Relaxed structures from a DFT study of the ligand transfer Cl* + CH3COOH → CH3COO* + HCl, which hands CH3COO to a top Hf atom (originally bonded to 4 O and 3 Cl) on chlorinated monoclinic HfO2(-111), with 9.2 Cl per nm²

They can include metastable forms and reference structures, such as a clean host or a free molecule. Learned potentials proposed many of the starting structures, and made any amorphous part.

A slab (C2Cl24H4Hf36O62), relaxed in r2SCAN+rVV10 with the first 42 atoms held:
128
Lattice="11.8704 0 0 -4.9449 11.0328 0 0 0 27.5" pbc="T T F"
Cl 4.511 2.11 6
Cl -1.092 5.788 6.001
Cl 5.171 9.465 6
Cl -0.351 2.509 6.469
Cl 5.913 6.187 6.468
Cl 0.31 9.863 6.469
Cl 7.944 3.608 6.684
Cl 2.34 7.286 6.684
Cl -3.265 10.963 6.684
Cl 7.888 0.628 6.99
Cl 2.283 4.305 6.99
Cl -3.322 7.982 6.99
O 10.39 0.469 8.192
Hf 9.594 2.335 8.177
O 4.785 4.146 8.191
Hf 3.989 6.012 8.177
O -0.821 7.824 8.192
Hf -1.616 9.69 8.177
Hf 3.752 2.41 8.281
Hf -1.853 6.087 8.281
Hf 4.413 9.765 8.281
O 4.139 0.48 8.472
O -1.466 4.158 8.473
O 4.799 7.835 8.473
Hf 6.124 0.074 8.667
Hf 0.519 3.752 8.666
Hf 6.784 7.429 8.666
O 1.78 2.051 8.759
O 8.045 5.729 8.76
O 2.44 9.406 8.759
Hf 0.452 0.42 8.874
Hf 6.717 4.098 8.874
Hf 1.112 7.775 8.874
O 5.896 2.092 9.122
O 0.29 5.77 9.121
O 6.556 9.447 9.121
O -0.585 2.196 9.509
O 5.681 5.873 9.509
O 0.076 9.551 9.509
O 8.383 2.891 9.671
O 2.777 6.569 9.671
O -2.828 10.246 9.671
O 3.767 2.921 10.386
O -1.844 6.608 10.37
O 4.42 10.272 10.392
O 6.634 0.186 10.747
O 1.014 3.864 10.739
O 7.275 7.552 10.752
O 0.228 0.294 10.981
O 6.49 3.964 10.992
O 0.891 7.651 10.985
Hf 5.451 2.031 11.28
Hf -0.169 5.707 11.268
Hf 6.103 9.389 11.277
O 4.203 0.412 11.437
O -1.421 4.085 11.438
O 4.855 7.764 11.461
Hf -0.28 2.313 11.619
Hf 0.395 9.668 11.633
Hf -2.672 10.85 11.649
Hf 8.523 3.475 11.661
Hf 5.977 6.009 11.668
Hf 2.924 7.163 11.68
O 9.667 1.686 11.824
O -1.531 9.054 11.837
O 4.065 5.365 11.861
Hf 8.43 0.05 11.989
Hf 2.817 3.738 11.959
Hf -2.78 7.423 11.953
O 1.758 1.831 12.279
O 8.006 5.51 12.272
O 2.425 9.168 12.312
O 7.239 1.893 12.523
O 1.627 5.588 12.477
O -3.958 9.287 12.485
O 4.503 2.838 12.889
O -1.131 6.495 12.857
O 5.161 10.187 12.887
O -0.113 2.915 13.632
O 0.552 10.278 13.642
O 8.839 3.578 13.742
O 6.087 6.548 13.743
O -2.331 10.985 13.733
O 3.254 7.245 13.772
O 2.403 3.701 14.115
O -3.219 7.374 14.105
O 3.043 11.006 14.167
Hf 1.549 1.697 14.4
Hf 7.802 5.368 14.379
O 0.817 7.436 14.404
Hf 2.218 9.007 14.438
O 0.227 0.082 14.461
O 6.473 3.73 14.503
Hf 2.103 5.72 14.524
Hf -3.447 9.403 14.511
Hf 7.741 2.006 14.567
O 9.726 1.598 14.782
O -1.482 8.997 14.809
Hf 4.503 3.382 14.957
O 4.071 5.311 15.019
Hf -1.126 7.052 14.951
Hf 5.185 10.702 14.975
Hf -1.372 3.442 15.117
O -2.168 5.308 15.115
Hf -0.687 10.829 15.127
O 3.448 1.668 15.167
O 4.15 8.953 15.168
Hf 4.905 7.098 15.396
Cl 0.339 5.079 16.175
Cl 6.774 8.855 16.202
Cl 5.986 1.501 16.258
Cl 0.316 2.144 16.592
Cl 6.85 5.799 16.613
Cl 0.947 9.587 16.605
Cl 2.559 7.004 16.679
Cl 8.655 3.168 16.838
Cl -2.581 10.628 16.817
Cl -1.698 7.34 17.295
Cl 4.526 10.991 17.307
Cl 3.88 3.652 17.396
O 4.968 7.501 17.611
H 4.458 5.339 18.479
C 4.9 7.188 18.802
O 4.638 5.98 19.218
H 5.404 9.14 19.457
C 5.102 8.188 19.882
H 4.162 8.308 20.425
H 5.841 7.816 20.591

A slab (C2Cl24H4Hf36O62), relaxed in r2SCAN+rVV10 with the first 42 atoms held:
128
Lattice="11.8704 0 0 -4.9449 11.0328 0 0 0 27.5" pbc="T T F"
Cl 4.511 2.11 6
Cl -1.092 5.788 6.001
Cl 5.171 9.465 6
Cl -0.351 2.509 6.469
Cl 5.913 6.187 6.468
Cl 0.31 9.863 6.469
Cl 7.944 3.608 6.684
Cl 2.34 7.286 6.684
Cl -3.265 10.963 6.684
Cl 7.888 0.628 6.99
Cl 2.283 4.305 6.99
Cl -3.322 7.982 6.99
O 10.39 0.469 8.192
Hf 9.594 2.335 8.177
O 4.785 4.146 8.191
Hf 3.989 6.012 8.177
O -0.821 7.824 8.192
Hf -1.616 9.69 8.177
Hf 3.752 2.41 8.281
Hf -1.853 6.087 8.281
Hf 4.413 9.765 8.281
O 4.139 0.48 8.472
O -1.466 4.158 8.473
O 4.799 7.835 8.473
Hf 6.124 0.074 8.667
Hf 0.519 3.752 8.666
Hf 6.784 7.429 8.666
O 1.78 2.051 8.759
O 8.045 5.729 8.76
O 2.44 9.406 8.759
Hf 0.452 0.42 8.874
Hf 6.717 4.098 8.874
Hf 1.112 7.775 8.874
O 5.896 2.092 9.122
O 0.29 5.77 9.121
O 6.556 9.447 9.121
O -0.585 2.196 9.509
O 5.681 5.873 9.509
O 0.076 9.551 9.509
O 8.383 2.891 9.671
O 2.777 6.569 9.671
O -2.828 10.246 9.671
O 3.76 2.922 10.387
O -1.846 6.599 10.385
O 4.422 10.276 10.39
O 6.626 0.19 10.747
O 1.017 3.867 10.746
O 7.284 7.547 10.747
O 0.228 0.289 10.986
O 6.494 3.966 10.986
O 0.889 7.646 10.985
Hf 5.439 2.034 11.284
Hf -0.166 5.709 11.28
Hf 6.103 9.385 11.28
O 4.194 0.409 11.448
O -1.415 4.086 11.449
O 4.853 7.765 11.447
Hf -0.274 2.315 11.622
Hf 5.99 5.996 11.629
Hf 0.387 9.669 11.624
Hf 8.527 3.477 11.667
Hf 2.924 7.157 11.668
Hf -2.68 10.836 11.665
O 9.672 1.688 11.833
O 4.068 5.37 11.833
O -1.537 9.048 11.83
Hf 8.424 0.06 11.979
Hf 2.824 3.74 11.978
Hf -2.781 7.417 11.978
O 1.755 1.823 12.292
O 8.015 5.499 12.295
O 2.416 9.175 12.296
O 7.238 1.905 12.517
O 1.635 5.589 12.507
O -3.97 9.267 12.51
O 4.497 2.842 12.884
O -1.111 6.516 12.878
O 5.155 10.187 12.89
O -0.123 2.907 13.64
O 0.541 10.264 13.643
O 8.845 3.58 13.75
O 6.129 6.589 13.654
O -2.357 10.95 13.747
O 3.249 7.27 13.753
O 2.375 3.683 14.142
O -3.232 7.36 14.138
O 3.037 11.028 14.145
Hf 1.551 1.683 14.409
Hf 7.808 5.358 14.413
Hf 2.209 9.027 14.416
O 0.211 0.069 14.485
O 6.473 3.731 14.504
O 0.86 7.417 14.487
Hf 7.734 2.019 14.57
Hf 2.126 5.705 14.562
Hf -3.474 9.382 14.561
O 9.718 1.614 14.821
O 4.112 5.304 14.824
O -1.491 8.981 14.808
Hf 4.502 3.374 14.992
Hf -1.108 7.048 14.984
Hf 5.167 10.713 14.966
O 3.463 1.636 15.125
Hf -1.357 3.444 15.132
O -2.147 5.307 15.108
Hf -0.692 10.803 15.135
Hf 4.917 7.119 15.178
O 4.115 8.983 15.158
Cl 0.369 5.13 16.244
Cl 6.659 8.847 16.24
Cl 5.99 1.465 16.266
Cl 0.314 2.161 16.604
Cl 6.62 5.858 16.595
Cl 0.971 9.524 16.608
Cl 8.591 3.262 16.81
Cl 2.896 6.917 16.766
Cl -2.615 10.616 16.809
Cl 9.386 0.026 17.299
Cl 3.819 3.674 17.304
Cl -1.801 7.341 17.287
O 5.254 7.714 18.597
H 3.85 9.51 18.801
C 4.379 7.819 19.431
O 3.579 8.888 19.506
H 3.057 6.37 20.216
H 4.78 5.985 20.425
C 4.042 6.78 20.451
H 3.98 7.224 21.444

A slab (C2Cl24H4Hf36O62), relaxed in r2SCAN+rVV10 with the first 42 atoms held:
128
Lattice="11.8704 0 0 -4.9449 11.0328 0 0 0 27.5" pbc="T T F"
Cl 4.511 2.11 6
Cl -1.092 5.788 6.001
Cl 5.171 9.465 6
Cl -0.351 2.509 6.469
Cl 5.913 6.187 6.468
Cl 0.31 9.863 6.469
Cl 7.944 3.608 6.684
Cl 2.34 7.286 6.684
Cl -3.265 10.963 6.684
Cl 7.888 0.628 6.99
Cl 2.283 4.305 6.99
Cl -3.322 7.982 6.99
O 10.39 0.469 8.192
Hf 9.594 2.335 8.177
O 4.785 4.146 8.191
Hf 3.989 6.012 8.177
O -0.821 7.824 8.192
Hf -1.616 9.69 8.177
Hf 3.752 2.41 8.281
Hf -1.853 6.087 8.281
Hf 4.413 9.765 8.281
O 4.139 0.48 8.472
O -1.466 4.158 8.473
O 4.799 7.835 8.473
Hf 6.124 0.074 8.667
Hf 0.519 3.752 8.666
Hf 6.784 7.429 8.666
O 1.78 2.051 8.759
O 8.045 5.729 8.76
O 2.44 9.406 8.759
Hf 0.452 0.42 8.874
Hf 6.717 4.098 8.874
Hf 1.112 7.775 8.874
O 5.896 2.092 9.122
O 0.29 5.77 9.121
O 6.556 9.447 9.121
O -0.585 2.196 9.509
O 5.681 5.873 9.509
O 0.076 9.551 9.509
O 8.383 2.891 9.671
O 2.777 6.569 9.671
O -2.828 10.246 9.671
O 3.759 2.922 10.388
O -1.844 6.599 10.385
O 4.421 10.276 10.39
O 6.626 0.189 10.747
O 1.017 3.867 10.747
O 7.283 7.547 10.747
O 0.229 0.29 10.984
O 6.494 3.966 10.986
O 0.89 7.645 10.986
Hf 5.438 2.035 11.284
Hf -0.164 5.708 11.281
Hf 6.101 9.386 11.279
O 4.195 0.409 11.447
O -1.415 4.086 11.449
O 4.853 7.766 11.449
Hf -0.274 2.315 11.623
Hf 5.989 5.997 11.631
Hf 0.389 9.67 11.625
Hf 8.527 3.477 11.666
Hf 2.923 7.156 11.67
Hf -2.68 10.837 11.663
O 9.671 1.688 11.831
O 4.068 5.37 11.83
O -1.537 9.047 11.831
Hf 8.425 0.059 11.98
Hf 2.825 3.741 11.981
Hf -2.78 7.417 11.974
O 1.755 1.823 12.293
O 8.015 5.499 12.292
O 2.416 9.175 12.299
O 7.238 1.904 12.517
O 1.635 5.588 12.509
O -3.969 9.269 12.507
O 4.496 2.842 12.884
O -1.112 6.515 12.879
O 5.157 10.19 12.887
O -0.125 2.905 13.642
O 0.542 10.264 13.644
O 8.845 3.581 13.749
O 6.128 6.584 13.658
O -2.354 10.95 13.745
O 3.248 7.268 13.754
O 2.372 3.681 14.146
O -3.23 7.36 14.133
O 3.038 11.028 14.148
Hf 1.552 1.683 14.411
Hf 7.806 5.358 14.407
Hf 2.21 9.025 14.42
O 0.212 0.067 14.489
O 6.475 3.731 14.507
O 0.858 7.416 14.485
Hf 7.732 2.02 14.567
Hf 2.126 5.705 14.571
Hf -3.468 9.384 14.552
O 9.716 1.615 14.82
O 4.113 5.3 14.815
O -1.489 8.98 14.81
Hf 4.502 3.372 14.996
Hf -1.11 7.046 14.979
Hf 5.169 10.717 14.969
O 3.466 1.633 15.124
Hf -1.358 3.444 15.135
O -2.151 5.307 15.111
Hf -0.689 10.802 15.138
Hf 4.908 7.117 15.184
O 4.121 8.984 15.151
Cl 6.667 8.832 16.225
Cl 5.995 1.461 16.267
Cl 0.361 5.138 16.25
Cl 0.319 2.168 16.604
Cl 6.617 5.845 16.598
Cl 0.968 9.519 16.609
Cl 8.598 3.253 16.818
Cl 2.904 6.914 16.763
Cl -2.621 10.616 16.807
Cl 9.423 0.011 17.309
Cl 3.822 3.673 17.301
Cl -1.829 7.341 17.287
O 5.155 7.719 18.576
H 5.653 9.923 18.91
C 6.025 8.125 19.316
H 7.9 7.192 19.518
O 6.274 9.431 19.485
C 6.965 7.255 20.083
H 6.546 6.257 20.176
H 7.198 7.68 21.057

A slab (C2Cl23H3Hf36O62), relaxed in r2SCAN+rVV10 with the first 42 atoms held:
126
Lattice="11.8704 0 0 -4.9449 11.0328 0 0 0 27.5" pbc="T T F"
Cl 4.511 2.11 6
Cl -1.092 5.788 6.001
Cl 5.171 9.465 6
Cl -0.351 2.509 6.469
Cl 5.913 6.187 6.468
Cl 0.31 9.863 6.469
Cl 7.944 3.608 6.684
Cl 2.34 7.286 6.684
Cl -3.265 10.963 6.684
Cl 7.888 0.628 6.99
Cl 2.283 4.305 6.99
Cl -3.322 7.982 6.99
O 10.39 0.469 8.192
Hf 9.594 2.335 8.177
O 4.785 4.146 8.191
Hf 3.989 6.012 8.177
O -0.821 7.824 8.192
Hf -1.616 9.69 8.177
Hf 3.752 2.41 8.281
Hf -1.853 6.087 8.281
Hf 4.413 9.765 8.281
O 4.139 0.48 8.472
O -1.466 4.158 8.473
O 4.799 7.835 8.473
Hf 6.124 0.074 8.667
Hf 0.519 3.752 8.666
Hf 6.784 7.429 8.666
O 1.78 2.051 8.759
O 8.045 5.729 8.76
O 2.44 9.406 8.759
Hf 0.452 0.42 8.874
Hf 6.717 4.098 8.874
Hf 1.112 7.775 8.874
O 5.896 2.092 9.122
O 0.29 5.77 9.121
O 6.556 9.447 9.121
O -0.585 2.196 9.509
O 5.681 5.873 9.509
O 0.076 9.551 9.509
O 8.383 2.891 9.671
O 2.777 6.569 9.671
O -2.828 10.246 9.671
O 3.758 2.921 10.39
O -1.843 6.597 10.39
O 4.424 10.278 10.392
O 6.625 0.194 10.745
O 7.286 7.546 10.749
O 1.019 3.868 10.75
O 0.226 0.286 10.987
O 6.496 3.965 10.987
O 0.887 7.644 10.984
Hf 5.436 2.034 11.28
Hf -0.162 5.709 11.288
Hf 6.101 9.381 11.287
O 4.191 0.41 11.448
O 4.852 7.763 11.44
O -1.413 4.085 11.453
Hf -0.272 2.313 11.622
Hf 5.989 5.996 11.626
Hf 0.384 9.673 11.619
Hf 8.529 3.473 11.667
Hf 2.92 7.153 11.663
Hf -2.684 10.834 11.667
O 9.674 1.684 11.832
O 4.067 5.368 11.809
O -1.538 9.047 11.831
Hf 8.427 0.058 11.979
Hf 2.819 3.747 11.986
Hf -2.777 7.416 11.981
O 1.754 1.817 12.295
O 8.021 5.494 12.297
O 2.408 9.182 12.282
O 7.238 1.902 12.519
O 1.641 5.594 12.518
O -3.969 9.267 12.517
O 4.493 2.838 12.884
O -1.103 6.522 12.885
O 5.142 10.164 12.902
O -0.13 2.89 13.64
O 6.145 6.602 13.641
O 0.536 10.271 13.642
O 8.846 3.576 13.75
O 3.251 7.291 13.736
O -2.361 10.944 13.755
O 2.362 3.675 14.145
O -3.228 7.357 14.142
O 3.036 11.029 14.151
Hf 1.544 1.678 14.414
Hf 7.81 5.358 14.403
Hf 2.206 9.036 14.396
O 0.203 0.05 14.514
O 6.478 3.731 14.502
O 0.879 7.418 14.522
Hf 7.733 2.021 14.573
Hf 2.143 5.708 14.599
Hf -3.471 9.376 14.569
O 4.141 5.285 14.702
O 9.716 1.611 14.825
O -1.483 8.978 14.813
Hf 4.499 3.367 14.968
Hf -1.101 7.04 14.996
Hf 5.15 10.71 14.994
O 3.459 1.629 15.135
Hf -1.353 3.442 15.133
O -2.151 5.304 15.106
Hf 4.882 7.112 15.139
Hf -0.692 10.799 15.143
O 4.075 8.979 15.228
Cl 0.365 5.134 16.23
Cl 6.648 8.801 16.247
Cl 5.974 1.486 16.282
O 3.056 6.782 16.326
Cl 0.323 2.172 16.606
Cl 6.549 5.823 16.602
Cl 1.019 9.522 16.604
Cl 8.59 3.262 16.812
Cl -2.617 10.603 16.818
Cl 3.716 3.782 17.245
Cl 9.461 0.022 17.323
Cl -1.851 7.334 17.276
C 2.765 7.003 17.658
H 4.252 8.492 17.988
O 1.677 6.786 18.103
H 4.749 6.833 18.411
C 3.922 7.545 18.429
H 3.624 7.722 19.458

A slab (C2Cl23H3Hf36O62), relaxed in r2SCAN+rVV10 with the first 42 atoms held:
126
Lattice="11.8704 0 0 -4.9449 11.0328 0 0 0 30" pbc="T T F"
Cl 4.511 2.11 6
Cl -1.092 5.788 6.001
Cl 5.171 9.465 6
Cl -0.351 2.509 6.469
Cl 5.913 6.187 6.468
Cl 0.31 9.863 6.469
Cl 7.944 3.608 6.684
Cl 2.34 7.286 6.684
Cl -3.265 10.963 6.684
Cl 7.888 0.628 6.99
Cl 2.283 4.305 6.99
Cl -3.322 7.982 6.99
O 10.39 0.469 8.192
Hf 9.594 2.335 8.177
O 4.785 4.146 8.191
Hf 3.989 6.012 8.177
O -0.821 7.824 8.192
Hf -1.616 9.69 8.177
Hf 3.752 2.41 8.281
Hf -1.853 6.087 8.281
Hf 4.413 9.765 8.281
O 4.139 0.48 8.472
O -1.466 4.158 8.473
O 4.799 7.835 8.473
Hf 6.124 0.074 8.667
Hf 0.519 3.752 8.666
Hf 6.784 7.429 8.666
O 1.78 2.051 8.759
O 8.045 5.729 8.76
O 2.44 9.406 8.759
Hf 0.452 0.42 8.874
Hf 6.717 4.098 8.874
Hf 1.112 7.775 8.874
O 5.896 2.092 9.122
O 0.29 5.77 9.121
O 6.556 9.447 9.121
O -0.585 2.196 9.509
O 5.681 5.873 9.509
O 0.076 9.551 9.509
O 8.383 2.891 9.671
O 2.777 6.569 9.671
O -2.828 10.246 9.671
O 3.763 2.921 10.388
O -1.844 6.606 10.378
O 4.422 10.278 10.392
O 6.626 0.192 10.748
O 1.018 3.864 10.743
O 7.283 7.551 10.749
O 0.229 0.291 10.986
O 6.492 3.964 10.989
O 0.888 7.648 10.983
Hf 5.443 2.034 11.286
Hf -0.168 5.709 11.274
Hf 6.1 9.388 11.283
O 4.193 0.412 11.447
O -1.415 4.085 11.445
O 4.857 7.763 11.443
Hf -0.275 2.316 11.622
Hf 5.99 5.999 11.645
Hf 0.387 9.671 11.625
Hf 8.526 3.477 11.666
Hf 2.927 7.163 11.662
Hf -2.68 10.838 11.663
O 9.673 1.688 11.83
O 4.069 5.367 11.847
O -1.538 9.05 11.836
Hf 8.428 0.06 11.984
Hf 2.823 3.74 11.972
Hf -2.783 7.417 11.969
O 1.755 1.824 12.293
O 8.021 5.501 12.276
O 2.415 9.179 12.289
O 7.239 1.904 12.522
O 1.632 5.589 12.49
O -3.97 9.273 12.511
O 4.5 2.843 12.891
O -1.123 6.503 12.868
O 5.149 10.178 12.895
O -0.116 2.913 13.643
O 0.536 10.272 13.644
O 6.128 6.557 13.681
O 3.265 7.261 13.729
O 8.841 3.581 13.752
O -2.355 10.958 13.751
O 2.392 3.699 14.132
O -3.221 7.364 14.132
O 3.031 11.024 14.152
Hf 1.544 1.688 14.408
Hf 7.811 5.362 14.401
O 0.834 7.433 14.418
Hf 2.208 9.018 14.401
O 0.209 0.071 14.497
O 6.466 3.728 14.518
Hf 2.115 5.727 14.534
Hf 7.732 2.017 14.575
Hf -3.476 9.389 14.555
O 9.72 1.61 14.798
O -1.496 8.988 14.825
Hf 4.492 3.378 14.992
O 4.08 5.318 14.966
Hf -1.112 7.051 14.965
Hf 5.154 10.71 14.992
O 3.452 1.645 15.142
Hf -1.36 3.44 15.136
O -2.139 5.305 15.12
Hf -0.696 10.81 15.138
Hf 4.897 7.118 15.239
O 4.092 8.972 15.18
Cl 0.395 5.133 16.233
Cl 6.677 8.843 16.248
Cl 5.974 1.475 16.276
O 2.646 6.989 16.254
Cl 0.316 2.165 16.607
Cl 6.778 5.847 16.588
Cl 0.998 9.521 16.602
Cl 8.627 3.207 16.83
Cl -2.603 10.615 16.825
Cl 3.791 3.69 17.338
Cl -1.7 7.34 17.309
Cl 4.461 11.012 17.302
C 3.227 7.035 17.418
O 4.463 7.19 17.419
H 1.394 7.206 18.485
C 2.426 6.903 18.652
H 2.442 5.845 18.931
H 2.888 7.473 19.455

A slab (C2Cl23H3Hf36O62), relaxed in r2SCAN+rVV10 with the first 42 atoms held:
126
Lattice="11.8704 0 0 -4.9449 11.0328 0 0 0 30" pbc="T T F"
Cl 4.511 2.11 6
Cl -1.092 5.788 6.001
Cl 5.171 9.465 6
Cl -0.351 2.509 6.469
Cl 5.913 6.187 6.468
Cl 0.31 9.863 6.469
Cl 7.944 3.608 6.684
Cl 2.34 7.286 6.684
Cl -3.265 10.963 6.684
Cl 7.888 0.628 6.99
Cl 2.283 4.305 6.99
Cl -3.322 7.982 6.99
O 10.39 0.469 8.192
Hf 9.594 2.335 8.177
O 4.785 4.146 8.191
Hf 3.989 6.012 8.177
O -0.821 7.824 8.192
Hf -1.616 9.69 8.177
Hf 3.752 2.41 8.281
Hf -1.853 6.087 8.281
Hf 4.413 9.765 8.281
O 4.139 0.48 8.472
O -1.466 4.158 8.473
O 4.799 7.835 8.473
Hf 6.124 0.074 8.667
Hf 0.519 3.752 8.666
Hf 6.784 7.429 8.666
O 1.78 2.051 8.759
O 8.045 5.729 8.76
O 2.44 9.406 8.759
Hf 0.452 0.42 8.874
Hf 6.717 4.098 8.874
Hf 1.112 7.775 8.874
O 5.896 2.092 9.122
O 0.29 5.77 9.121
O 6.556 9.447 9.121
O -0.585 2.196 9.509
O 5.681 5.873 9.509
O 0.076 9.551 9.509
O 8.383 2.891 9.671
O 2.777 6.569 9.671
O -2.828 10.246 9.671
O 3.762 2.921 10.39
O -1.843 6.605 10.376
O 4.419 10.276 10.39
O 1.018 3.865 10.742
O 7.281 7.551 10.748
O 6.629 0.186 10.75
O 0.231 0.295 10.982
O 6.492 3.964 10.989
O 0.892 7.649 10.987
Hf 5.443 2.031 11.284
Hf -0.165 5.709 11.273
Hf 6.099 9.389 11.279
O 4.199 0.409 11.448
O -1.416 4.087 11.442
O 4.853 7.766 11.448
Hf -0.277 2.315 11.618
Hf 5.985 6.001 11.644
Hf 0.395 9.667 11.635
Hf 8.526 3.479 11.662
Hf 2.924 7.162 11.677
Hf -2.676 10.842 11.657
O 9.668 1.691 11.831
O 4.066 5.366 11.85
O -1.535 9.051 11.835
Hf 8.429 0.051 11.989
Hf 2.823 3.739 11.975
Hf -2.785 7.422 11.96
O 1.754 1.828 12.292
O 8.018 5.502 12.28
O 2.423 9.17 12.317
O 7.235 1.902 12.524
O 1.629 5.583 12.496
O -3.966 9.281 12.5
O 4.502 2.836 12.892
O -1.126 6.506 12.864
O 5.167 10.203 12.882
O -0.118 2.916 13.637
O 0.549 10.268 13.648
O 8.835 3.583 13.745
O 6.11 6.557 13.671
O -2.351 10.971 13.743
O 3.254 7.248 13.759
O 2.392 3.696 14.142
O -3.23 7.368 14.116
O 3.044 11.015 14.162
Hf 1.549 1.691 14.41
Hf 7.805 5.365 14.396
O 0.828 7.43 14.415
O 0.215 0.073 14.497
O 6.468 3.746 14.547
Hf 2.115 5.723 14.546
Hf 2.218 9.006 14.451
Hf -3.465 9.393 14.54
Hf 7.733 2.014 14.561
O 9.715 1.619 14.813
O -1.495 8.989 14.804
Hf -1.118 7.053 14.946
Hf 4.498 3.373 14.993
O 4.092 5.309 14.963
Hf 5.172 10.719 14.983
Hf -1.36 3.448 15.119
O -2.148 5.309 15.1
O 4.17 8.963 15.12
Hf -0.695 10.817 15.127
O 3.443 1.653 15.171
Hf 4.93 7.101 15.27
Cl 6.004 1.441 16.241
Cl 0.354 5.132 16.221
O 6.859 5.921 16.181
Cl 6.727 8.822 16.248
Cl 0.314 2.173 16.603
Cl 0.891 9.538 16.617
Cl 2.684 7.081 16.675
Cl 8.592 3.249 16.813
Cl -2.612 10.618 16.811
Cl -1.832 7.328 17.275
Cl 4.482 10.996 17.295
Cl 4.036 3.677 17.379
C 6.37 6.076 17.379
O 5.296 6.703 17.429
H 8.135 5.647 18.465
C 7.056 5.565 18.578
H 6.796 4.508 18.685
H 6.695 6.104 19.45

A slab (C2Cl23H3Hf36O62), relaxed in r2SCAN+rVV10 with the first 42 atoms held:
126
Lattice="11.8704 0 0 -4.9449 11.0328 0 0 0 30" pbc="T T F"
Cl 4.511 2.11 6
Cl -1.092 5.788 6.001
Cl 5.171 9.465 6
Cl -0.351 2.509 6.469
Cl 5.913 6.187 6.468
Cl 0.31 9.863 6.469
Cl 7.944 3.608 6.684
Cl 2.34 7.286 6.684
Cl -3.265 10.963 6.684
Cl 7.888 0.628 6.99
Cl 2.283 4.305 6.99
Cl -3.322 7.982 6.99
O 10.39 0.469 8.192
Hf 9.594 2.335 8.177
O 4.785 4.146 8.191
Hf 3.989 6.012 8.177
O -0.821 7.824 8.192
Hf -1.616 9.69 8.177
Hf 3.752 2.41 8.281
Hf -1.853 6.087 8.281
Hf 4.413 9.765 8.281
O 4.139 0.48 8.472
O -1.466 4.158 8.473
O 4.799 7.835 8.473
Hf 6.124 0.074 8.667
Hf 0.519 3.752 8.666
Hf 6.784 7.429 8.666
O 1.78 2.051 8.759
O 8.045 5.729 8.76
O 2.44 9.406 8.759
Hf 0.452 0.42 8.874
Hf 6.717 4.098 8.874
Hf 1.112 7.775 8.874
O 5.896 2.092 9.122
O 0.29 5.77 9.121
O 6.556 9.447 9.121
O -0.585 2.196 9.509
O 5.681 5.873 9.509
O 0.076 9.551 9.509
O 8.383 2.891 9.671
O 2.777 6.569 9.671
O -2.828 10.246 9.671
O 3.759 2.922 10.387
O -1.844 6.606 10.384
O 4.42 10.274 10.383
O 6.623 0.187 10.746
O 1.018 3.864 10.746
O 7.283 7.554 10.746
O 0.231 0.288 10.987
O 6.491 3.966 10.987
O 0.89 7.646 10.986
Hf 5.436 2.034 11.282
Hf -0.167 5.71 11.277
Hf 6.108 9.384 11.275
O -1.413 4.087 11.447
O 4.191 0.407 11.46
O 4.854 7.766 11.451
Hf -0.273 2.315 11.62
Hf 5.984 6.004 11.644
Hf 0.39 9.666 11.621
Hf 8.527 3.477 11.656
Hf 2.924 7.157 11.675
Hf -2.684 10.826 11.676
O 9.671 1.689 11.819
O 4.067 5.368 11.842
O -1.537 9.047 11.831
Hf 8.426 0.058 11.97
Hf 2.824 3.74 11.978
Hf -2.787 7.427 11.975
O 1.76 1.818 12.295
O 8.019 5.505 12.266
O 2.423 9.173 12.298
O 7.239 1.903 12.511
O 1.632 5.587 12.502
O -3.981 9.264 12.532
O 4.502 2.846 12.883
O -1.121 6.512 12.876
O 5.163 10.202 12.868
O -0.118 2.898 13.64
O 0.545 10.252 13.637
O 8.847 3.582 13.738
O 6.128 6.577 13.679
O 3.254 7.262 13.761
O -2.382 10.931 13.763
O 2.389 3.689 14.143
O -3.231 7.358 14.137
O 3.035 11.022 14.143
Hf 1.556 1.683 14.406
Hf 7.815 5.36 14.372
Hf 2.224 9.017 14.419
O 0.21 0.058 14.522
O 6.477 3.731 14.508
O 0.849 7.424 14.459
Hf 7.731 2.02 14.554
Hf 2.132 5.713 14.56
Hf -3.512 9.363 14.619
O 9.715 1.612 14.788
O -1.512 8.976 14.826
O 4.118 5.314 14.892
Hf 5.173 10.721 14.934
Hf 4.505 3.378 14.993
Hf -1.111 7.043 14.959
O 3.467 1.634 15.117
Hf -1.361 3.442 15.13
O -2.153 5.302 15.115
O 4.155 8.986 15.126
Hf -0.692 10.797 15.109
Hf 4.93 7.123 15.269
O 6.721 8.877 15.922
Cl 5.998 1.454 16.249
Cl 0.349 5.129 16.221
Cl 0.343 2.18 16.6
Cl 6.803 5.837 16.571
Cl 0.955 9.528 16.6
Cl 2.786 6.929 16.744
Cl 8.642 3.184 16.834
Cl -2.607 10.626 16.802
C 6.31 8.658 17.191
Cl 3.872 3.657 17.324
Cl -1.803 7.337 17.294
O 5.314 7.949 17.306
Cl 4.641 11.014 17.29
H 7.224 10.212 18.317
H -3.845 8.638 18.387
C 7.054 9.141 18.366
H 6.475 8.886 19.248
